Relaxed point defects in Sm6MoO12 (R-3)

Each is one defect in a periodic cell, named by the atoms that it adds and removes. Nearby atoms may have rearranged, and its site needn't be the most stable one. Unless it was free, the lattice is the bulk crystal's, which may come from another functional.

Mo in place of one O atom (Mo4O35Sm18, charge +6), loosely relaxed in r2SCAN:
57
Lattice="0 0 -9.5708 4.9895 -8.642 0 -4.9895 -8.642 0" pbc="T T T"
Mo 4.835 -8.832 -9.552
Sm -2.308 -11.025 -9.326
Sm 1.593 -9.696 -9.286
O -1.352 -13.017 -8.895
O -0.624 -9.584 -8.9
O 2.327 -11.728 -8.834
O 0.433 -1.696 -8.527
O 3.442 -8.404 -8.398
O -1.061 -7.012 -7.467
O 1.625 -6.097 -7.454
O -0.443 -4.226 -7.396
O 0.78 -13.378 -7.245
O -2.023 -11.153 -6.983
O 1.34 -9.869 -7.011
Sm -1.363 -13.287 -6.653
Sm -3.327 -6.73 -6.678
Sm 2.376 -11.901 -6.558
Sm -0.762 -9.266 -6.596
Mo 0.131 -5.745 -6.431
Sm 2.703 -8.282 -6.17
Sm 0.853 -2.213 -6.205
O -0.573 -15.339 -5.795
O 3.737 -10.257 -5.701
O -2.915 -8.785 -5.733
O -1.839 -5.458 -5.491
O 0.421 -7.312 -5.38
O 0.989 -4.651 -5.222
O -0.974 -12.685 -4.155
O 1.642 -11.767 -4.099
O -0.233 -9.792 -4.091
O 2.74 -8.345 -3.854
O 0.859 -2.011 -3.932
Sm -0.913 -15.064 -3.628
Sm -2.52 -9.199 -3.574
Sm 3.68 -10.347 -3.464
Mo -0.011 -11.388 -3.256
Sm -2.205 -5.143 -3.333
Sm 0.806 -7.667 -3.113
O -4.377 -8.008 -2.894
Sm 1.549 -3.89 -2.918
O 2.196 -6.001 -2.54
O -1.771 -7.289 -2.395
O -0.795 -3.801 -2.399
O 0.748 -14.046 -2.293
O -1.715 -11.036 -2.263
O 0.804 -11.191 -1.646
Mo -3.738 -7.145 -1.423
O 3.889 -9.799 -1.113
O 1.012 -7.78 -0.851
O 1.373 -4.114 -0.646
O -0.309 -15.491 -0.327
O -3.169 -8.699 -0.309
Sm 2.418 -6.065 -0.199
O -2.7 -6.015 -0.224
Sm -1.035 -7.562 -0.068
Sm -0.681 -3.511 -0.094
Sm 0.719 -13.047 -0.02

Mo in place of one O atom (Mo4O35Sm18, charge +8), loosely relaxed in r2SCAN:
57
Lattice="0 0 -9.5708 4.9895 -8.642 0 -4.9895 -8.642 0" pbc="T T T"
Sm 0.905 -13.542 -9.458
Sm -2.033 -11.217 -9.503
Sm 1.452 -9.623 -9.372
O -1.723 -13.866 -9.167
O 2.064 -11.712 -8.965
O -0.729 -9.432 -9.035
O 3.434 -8.054 -8.884
Sm 0.613 -5.474 -8.901
O -3.839 -7.378 -8.779
O 0.367 -1.488 -8.511
O -0.896 -6.853 -7.54
O -0.372 -4.126 -7.409
O 0.683 -13.383 -7.264
O -2.013 -11.293 -7.301
O 1.327 -9.838 -7.089
O 1.673 -6.105 -7.093
Sm 2.392 -11.888 -6.698
Sm -0.815 -9.304 -6.713
Sm -1.471 -13.336 -6.499
Sm -3.469 -6.775 -6.358
Sm 2.733 -8.234 -6.293
Sm 0.876 -2.255 -6.199
Mo -0.041 -5.826 -6.041
O -0.662 -15.338 -5.884
O -2.893 -8.913 -5.869
O 3.751 -10.272 -5.795
O -1.692 -5.338 -5.412
O 0.253 -7.401 -5.189
O 1.021 -4.619 -5.129
O -1.048 -12.666 -4.102
O 1.623 -12.049 -4.067
O -0.581 -9.963 -4.021
O 2.879 -8.197 -4.014
O -3.608 -6.836 -3.978
O 0.929 -1.938 -3.869
Sm -0.756 -15.071 -3.668
Sm 3.583 -10.355 -3.55
Sm -2.705 -8.842 -3.59
Mo 0.156 -11.427 -3.236
Sm 0.884 -8.047 -2.971
Sm -2.092 -5.423 -3.038
Sm 1.478 -3.884 -2.962
O -0.743 -3.709 -2.639
O -1.212 -7.417 -2.437
O 1.34 -10.182 -2.246
O 2.422 -6.032 -2.204
O -0.374 -12.079 -1.575
O -0.234 -15.576 -1.325
O 4.088 -9.573 -1.267
O -3.188 -9.219 -1.077
O -1.963 -5.321 -0.652
O 1.202 -3.74 -0.675
O 1.277 -7.41 -0.565
Mo 3.097 -6.684 -0.599
Sm -0.978 -3.159 -0.458
Sm -1.7 -7.573 -0.225
Mo -4.686 -8.82 -0.084

Mo in place of one O atom (Mo4O35Sm18, charge +3, atomic moments summing to 0.9 μB), loosely relaxed in r2SCAN:
57
Lattice="0 0 -9.5708 4.9895 -8.642 0 -4.9895 -8.642 0" pbc="T T T"
Sm -2.432 -10.979 -9.486
Sm 1.024 -13.638 -9.411
Sm 1.451 -9.708 -9.334
O -1.336 -13.977 -9.149
O -0.759 -9.492 -8.976
Sm 0.58 -5.745 -9.036
O 2.146 -11.78 -8.907
O -3.799 -7.291 -8.732
O 3.307 -8.236 -8.609
O 0.477 -1.563 -8.598
O -0.917 -6.953 -7.461
O -0.347 -4.265 -7.389
O -1.999 -11.335 -7.25
O 0.775 -13.435 -7.143
O 1.681 -6.156 -7.142
O 1.324 -9.906 -7.039
Sm -1.423 -13.418 -6.594
Sm 2.388 -11.908 -6.598
Sm -0.803 -9.383 -6.634
Sm -3.45 -6.85 -6.274
Sm 0.887 -2.255 -6.278
Sm 2.692 -8.267 -6.21
Mo -0.019 -5.801 -6.042
O -0.659 -15.4 -5.797
O 3.779 -10.282 -5.799
O -2.878 -8.982 -5.835
O -1.67 -5.39 -5.319
O 0.388 -7.369 -5.173
O 1.058 -4.62 -5.148
O -1.065 -12.813 -4.268
O 1.645 -11.845 -4.253
O -0.445 -10.024 -4.254
O 2.926 -8.29 -3.929
O -3.549 -7.012 -3.91
O 0.908 -2.033 -3.912
Sm -0.669 -15.063 -3.533
Sm 3.631 -10.445 -3.519
Sm -2.577 -9.062 -3.492
Mo 0.075 -11.555 -3.222
Sm 0.919 -8.115 -2.92
Sm -2.216 -5.387 -2.939
Sm 1.631 -3.965 -2.917
O -0.714 -3.77 -2.561
O -1.193 -7.442 -2.456
O 0.642 -13.162 -2.172
O 2.464 -6.143 -2.193
O -1.54 -11.273 -2.147
O 1.048 -10.348 -2.098
O 3.775 -9.686 -1.236
O -3.368 -9.063 -1.179
O 1.192 -7.619 -0.631
O 1.239 -3.984 -0.628
Mo 3.132 -6.814 -0.466
O -1.742 -5.428 -0.504
Sm -0.844 -3.123 -0.326
Mo -0.022 -17.178 -0.163
Sm -1.772 -7.691 -0.249

Mo in place of one O atom (Mo4O35Sm18, charge +5, atomic moments summing to 0.9 μB), loosely relaxed in r2SCAN:
57
Lattice="0 0 -9.5708 4.9895 -8.642 0 -4.9895 -8.642 0" pbc="T T T"
Sm -2.379 -10.913 -9.447
Sm 1.471 -9.666 -9.341
O -0.761 -9.517 -8.928
O 2.06 -11.824 -8.789
O -0.977 -13.73 -8.481
O -3.628 -6.812 -8.451
O 0.531 -1.266 -8.479
O 3.178 -8.31 -8.436
Mo -0.53 -15.585 -8.163
O -1.043 -6.971 -7.385
O 1.604 -6.097 -7.366
O -0.436 -4.157 -7.429
O -2.095 -11.26 -7.181
O 1.292 -9.898 -6.989
Sm -0.824 -9.37 -6.65
Sm 2.431 -11.851 -6.52
Mo -0.002 -5.739 -6.412
Sm -1.851 -13.248 -6.313
O -0.591 -15.357 -6.22
Sm 0.807 -2.142 -6.158
Sm 2.502 -8.276 -6.06
Sm -3.18 -6.851 -6.099
O 3.665 -10.271 -5.752
O -2.858 -8.928 -5.748
O -1.632 -5.295 -5.392
O 1.088 -4.453 -5.312
O 0.467 -7.201 -5.245
O 1.592 -11.836 -4.309
O -0.504 -10.02 -4.295
O -1.11 -12.815 -4.225
O 3 -8.262 -3.853
O -3.679 -7.002 -3.887
O 0.777 -1.879 -3.873
Sm 3.509 -10.465 -3.417
Sm -2.612 -9.01 -3.429
Sm -0.754 -15 -3.283
Mo 0.038 -11.446 -3.25
Sm -2.216 -5.354 -3.068
Sm 1.534 -3.876 -3.005
Sm 0.873 -7.9 -2.946
O -1.277 -7.388 -2.528
O 2.093 -6.02 -2.493
O -0.712 -3.758 -2.514
O 0.585 -13.194 -2.323
O -1.509 -11.229 -2.118
O 1.1 -10.375 -2.14
O 3.737 -9.908 -1.054
O -3.32 -8.985 -1.11
O -0.528 -15.675 -0.811
O -1.984 -5.359 -0.722
O 0.76 -7.668 -0.647
O 1.37 -3.999 -0.585
Mo 0.011 -0.164 -0.277
Sm 0.947 -13.443 -0.187
Sm -1.482 -7.481 -0.217
Sm 2.132 -6.04 -0.234
Sm -0.819 -3.538 -0.207

Mo in place of one O atom (Mo4O35Sm18, charge +7, atomic moments summing to 0.9 μB), loosely relaxed in r2SCAN:
57
Lattice="0 0 -9.5708 4.9895 -8.642 0 -4.9895 -8.642 0" pbc="T T T"
Sm 0.896 -13.578 -9.461
Sm -2.048 -11.204 -9.487
Sm 1.462 -9.602 -9.378
O -1.669 -13.793 -9.098
O 2.052 -11.714 -8.985
O -0.726 -9.439 -9.008
O 3.455 -8.094 -8.902
Sm 0.604 -5.464 -8.893
O -3.794 -7.37 -8.769
O 0.37 -1.451 -8.52
O -0.897 -6.851 -7.52
O -0.392 -4.103 -7.433
O 0.699 -13.389 -7.259
O -2.002 -11.29 -7.278
O 1.333 -9.837 -7.087
O 1.666 -6.112 -7.083
Sm 2.395 -11.891 -6.717
Sm -0.809 -9.312 -6.695
Sm -1.457 -13.349 -6.5
Sm -3.463 -6.775 -6.352
Sm 2.773 -8.249 -6.321
Sm 0.883 -2.254 -6.21
Mo -0.044 -5.837 -6.029
O -0.652 -15.339 -5.871
O -2.892 -8.913 -5.873
O 3.757 -10.286 -5.808
O -1.692 -5.322 -5.413
O 0.231 -7.388 -5.16
O 1.011 -4.606 -5.146
O -1.03 -12.691 -4.102
O 1.63 -12.045 -4.056
O -0.601 -9.989 -4.053
O 2.884 -8.231 -4.05
O -3.598 -6.847 -3.978
O 0.929 -1.953 -3.884
Sm -0.768 -15.103 -3.617
Sm 3.58 -10.373 -3.556
Sm -2.708 -8.853 -3.58
Mo 0.15 -11.422 -3.239
Sm -2.097 -5.43 -3.033
Sm 1.497 -3.915 -2.953
Sm 0.928 -7.985 -2.937
O -0.732 -3.724 -2.637
O -1.211 -7.426 -2.463
O 1.322 -10.165 -2.25
O 2.342 -6.07 -2.288
O -0.408 -12.061 -1.585
O -0.246 -15.6 -1.3
O 4.123 -9.613 -1.304
O -3.172 -9.187 -1.095
O -1.957 -5.325 -0.659
O 1.207 -3.747 -0.673
O 1.179 -7.402 -0.551
Mo 3.033 -6.605 -0.539
Sm -0.969 -3.145 -0.452
Sm -1.667 -7.581 -0.243
Mo -4.703 -8.773 -0.11

Mo in place of one Sm atom (Mo4O36Sm17, charge +3), loosely relaxed in r2SCAN:
57
Lattice="0 0 -9.5708 4.9895 -8.642 0 -4.9895 -8.642 0" pbc="T T T"
Sm -2.353 -11.139 -9.361
Sm 0.831 -13.75 -9.322
Sm 1.5 -9.676 -9.334
O -1.313 -13.152 -8.893
O 2.088 -11.812 -8.899
O -0.77 -9.585 -8.932
O 3.36 -8.334 -8.506
O -3.78 -7.455 -8.496
O 0.514 -1.569 -8.503
O 1.591 -6.11 -7.456
O -1.138 -7.005 -7.413
O -0.516 -4.235 -7.431
O 0.731 -13.506 -7.001
O -2.088 -11.197 -7.002
O 1.255 -9.913 -7.028
Sm -1.538 -13.312 -6.639
Sm 2.312 -11.923 -6.603
Sm -0.845 -9.294 -6.574
Mo 0.017 -5.738 -6.389
Sm 2.609 -8.32 -6.304
Sm -3.319 -6.824 -6.346
Sm 0.799 -2.163 -6.19
O 3.643 -10.282 -5.671
O -0.803 -15.361 -5.636
O -2.957 -8.879 -5.567
O 0.553 -7.321 -5.37
O -1.62 -5.464 -5.324
O 1.084 -4.555 -5.349
O 1.466 -11.903 -4.251
O -0.434 -9.888 -4.185
O -1.167 -13.307 -4.15
O 3.073 -8.171 -3.908
Mo -1.031 -15.115 -3.802
O 0.802 -2.018 -3.834
O 0.657 -15.442 -3.393
Sm 3.611 -10.432 -3.382
Sm -2.58 -9.195 -3.32
Sm 0.765 -7.917 -3.064
Mo 0.199 -11.359 -3.025
Sm -2.397 -5.333 -2.971
Sm 1.519 -4.013 -3.015
O -1.384 -7.361 -2.669
O 2.435 -6.17 -2.631
O -0.828 -3.823 -2.583
O -1.604 -11.215 -2.319
O 1.254 -10.14 -2.176
O 0.58 -12.76 -1.943
O 3.957 -9.837 -1.071
O -3.353 -9.028 -1.039
O -0.439 -15.709 -0.874
O 0.765 -7.667 -0.78
O 1.319 -4.197 -0.753
O -2.08 -5.445 -0.696
Sm -1.506 -7.573 -0.211
Sm 2.395 -6.193 -0.193
Sm -0.815 -3.564 -0.215
Mo -4.957 -8.646 -0.045

Mo in place of one Sm atom (Mo4O36Sm17, charge +2, atomic moments summing to 0.9 μB), loosely relaxed in r2SCAN:
57
Lattice="0 0 -9.5708 4.9895 -8.642 0 -4.9895 -8.642 0" pbc="T T T"
Sm -2.344 -11.137 -9.356
Sm 1.497 -9.682 -9.357
Sm 0.838 -13.748 -9.317
O -1.312 -13.16 -8.883
O 2.088 -11.812 -8.906
O -0.765 -9.583 -8.933
O 3.374 -8.312 -8.515
O -3.82 -7.433 -8.485
O 0.513 -1.572 -8.516
O 1.58 -6.113 -7.456
O -1.142 -6.998 -7.417
O -0.521 -4.226 -7.426
O 0.735 -13.476 -7.008
O -2.084 -11.189 -7.003
O 1.262 -9.894 -7.038
Sm -1.534 -13.308 -6.585
Sm 2.314 -11.91 -6.607
Sm -0.85 -9.285 -6.569
Mo 0.006 -5.749 -6.397
Sm 2.62 -8.285 -6.272
Sm -3.391 -6.808 -6.297
Sm 0.806 -2.171 -6.185
O 3.649 -10.278 -5.687
O -0.81 -15.332 -5.641
O -2.961 -8.877 -5.583
O 0.536 -7.328 -5.363
O 1.081 -4.554 -5.352
O -1.631 -5.474 -5.32
O 1.493 -11.91 -4.264
O -0.476 -9.943 -4.218
O -1.084 -13.17 -4.1
O 3.053 -8.207 -3.883
O 0.787 -2.007 -3.843
Mo -0.951 -15.13 -3.731
O 0.783 -15.501 -3.483
Sm 3.566 -10.44 -3.388
Sm -2.602 -9.171 -3.327
Mo 0.122 -11.462 -3.08
Sm 0.8 -7.962 -3.053
Sm -2.374 -5.328 -2.967
Sm 1.563 -4.005 -3.024
O -1.361 -7.367 -2.654
O 2.399 -6.15 -2.638
O -0.812 -3.818 -2.57
O -1.629 -11.192 -2.264
O 1.182 -10.209 -2.188
O 0.594 -12.805 -1.948
O 3.938 -9.836 -1.065
O -3.357 -9.005 -1.033
O -0.434 -15.714 -0.942
O 0.77 -7.673 -0.766
O -2.068 -5.452 -0.68
O 1.323 -4.188 -0.743
Sm -1.504 -7.58 -0.214
Sm 2.403 -6.186 -0.227
Sm -0.814 -3.557 -0.226
Mo -4.971 -8.635 -0.045

Sm in place of one Mo atom (Mo7O96Sm49, charge -3), relaxed in r2SCAN:
152
Lattice="9.979 5.7614 6.3805 -9.979 5.7614 6.3805 0 -11.5227 6.3805" pbc="T T T"
Sm 0 0 0
Mo 0 -5.761 3.19
Mo -4.99 2.881 3.19
Mo 4.989 2.881 3.19
Sm 0.858 -2.239 3.341
Sm -2.368 0.376 3.342
Sm 1.51 1.864 3.341
O -1.284 -1.64 3.831
O 2.061 -0.291 3.831
O -0.778 1.932 3.832
O 1.112 -4.517 4.216
O -4.468 1.296 4.215
O 3.357 3.221 4.217
O -3.389 -3.226 5.341
O 4.487 -1.321 5.342
O -1.1 4.548 5.342
O 0.765 -1.925 5.741
O -2.05 0.3 5.742
O 1.285 1.626 5.742
Sm -1.492 -1.827 6.144
Sm 2.326 -0.378 6.143
Sm -0.837 2.205 6.144
Mo -4.99 -2.881 6.38
Mo 4.989 -2.881 6.38
Mo 0 5.761 6.38
Sm 0.798 -7.985 6.575
Sm -2.338 -5.377 6.607
Sm 1.509 -3.921 6.577
Sm -4.151 0.654 6.578
Sm 5.826 0.664 6.607
Sm -7.315 3.302 6.575
Sm 2.643 3.269 6.578
Sm -3.488 4.715 6.606
Sm 6.517 4.685 6.575
O 2.086 -6.037 7.046
O -0.762 -3.816 7.037
O -6.272 1.212 7.046
O 3.685 1.248 7.037
O -2.924 2.569 7.037
O 4.186 4.826 7.047
O -1.34 -7.365 7.087
O 7.047 2.523 7.086
O -5.709 4.843 7.087
O -4.492 -4.433 7.43
O 3.391 -2.538 7.432
O -3.893 -1.667 7.432
O 6.085 -1.673 7.43
O 0.502 4.205 7.431
O -1.593 6.106 7.431
O 1.385 -10.031 7.463
O -9.38 3.816 7.463
O 7.994 6.216 7.464
O -3.42 -8.897 8.535
O 4.475 -7.098 8.49
O -1.097 -1.212 8.522
O -8.386 -0.325 8.489
O 1.597 -0.343 8.521
O 9.415 1.491 8.537
O -0.502 1.556 8.523
O -5.998 7.41 8.536
O 3.909 7.425 8.49
O -2.064 -5.429 8.933
O 1.295 -4.11 8.903
O -4.208 0.934 8.903
O 5.733 0.927 8.932
O 2.912 3.176 8.904
O -3.67 4.502 8.933
O 0.72 -7.63 8.963
O -6.969 3.191 8.963
O 6.247 4.439 8.963
Sm 2.338 -6.151 9.34
Sm -6.497 1.05 9.34
Sm 4.157 5.102 9.34
Sm -1.522 -7.578 9.372
Sm -0.829 -3.538 9.357
Sm 3.478 1.051 9.357
Sm -2.651 2.487 9.356
Sm 7.322 2.471 9.372
Sm -5.803 5.107 9.372
Mo 0 0 9.571
Sm -4.158 -5.102 9.801
Sm 5.802 -5.107 9.769
Sm -7.323 -2.471 9.77
Sm 2.651 -2.486 9.785
Sm -3.478 -1.051 9.784
Sm 6.497 -1.049 9.801
Sm 0.828 3.538 9.784
Sm -2.339 6.151 9.802
Sm 1.521 7.578 9.769
O 3.67 -4.502 10.209
O -6.248 -4.44 10.178
O -2.913 -3.176 10.238
O 6.968 -3.191 10.178
O -5.733 -0.927 10.209
O 4.207 -0.934 10.239
O -1.296 4.11 10.238
O 2.063 5.429 10.208
O -0.721 7.63 10.179
O 5.997 -7.41 10.605
O 0.502 -1.556 10.619
O -9.415 -1.489 10.605
O -1.598 0.343 10.62
O 1.096 1.212 10.619
O 3.418 8.898 10.606
O -3.91 -7.425 10.652
O 8.385 0.326 10.653
O -4.475 7.098 10.651
O -7.995 -6.216 11.678
O 1.592 -6.106 11.71
O -0.503 -4.205 11.71
O 9.38 -3.816 11.678
O -6.085 1.673 11.711
O 3.892 1.668 11.71
O -3.391 2.538 11.709
O 4.491 4.433 11.711
O -1.385 10.031 11.679
O -4.187 -4.826 12.094
O 5.708 -4.842 12.054
O 2.924 -2.569 12.105
O -7.048 -2.523 12.055
O -3.686 -1.247 12.104
O 6.272 -1.212 12.095
O 0.762 3.816 12.104
O -2.087 6.037 12.095
O 1.339 7.365 12.055
Sm 3.488 -4.714 12.535
Sm -5.826 -0.664 12.535
Sm 2.337 5.377 12.534
Sm -6.518 -4.684 12.567
Sm -2.644 -3.269 12.563
Sm 7.315 -3.302 12.566
Sm 4.15 -0.654 12.564
Sm -1.51 3.922 12.564
Sm -0.798 7.985 12.567
Sm 0.836 -2.205 12.997
Sm -2.327 0.378 12.998
Sm 1.492 1.827 12.997
O -1.285 -1.627 13.399
O 2.049 -0.3 13.399
O -0.765 1.925 13.4
O 1.1 -4.547 13.8
O -4.488 1.321 13.799
O 3.388 3.226 13.8
O -3.357 -3.221 14.925
O 4.467 -1.296 14.926
O -1.112 4.518 14.925
O 0.777 -1.932 15.309
O -2.061 0.292 15.31
O 1.284 1.64 15.31
Sm -1.51 -1.863 15.801
Sm 2.366 -0.376 15.8
Sm -0.859 2.239 15.8
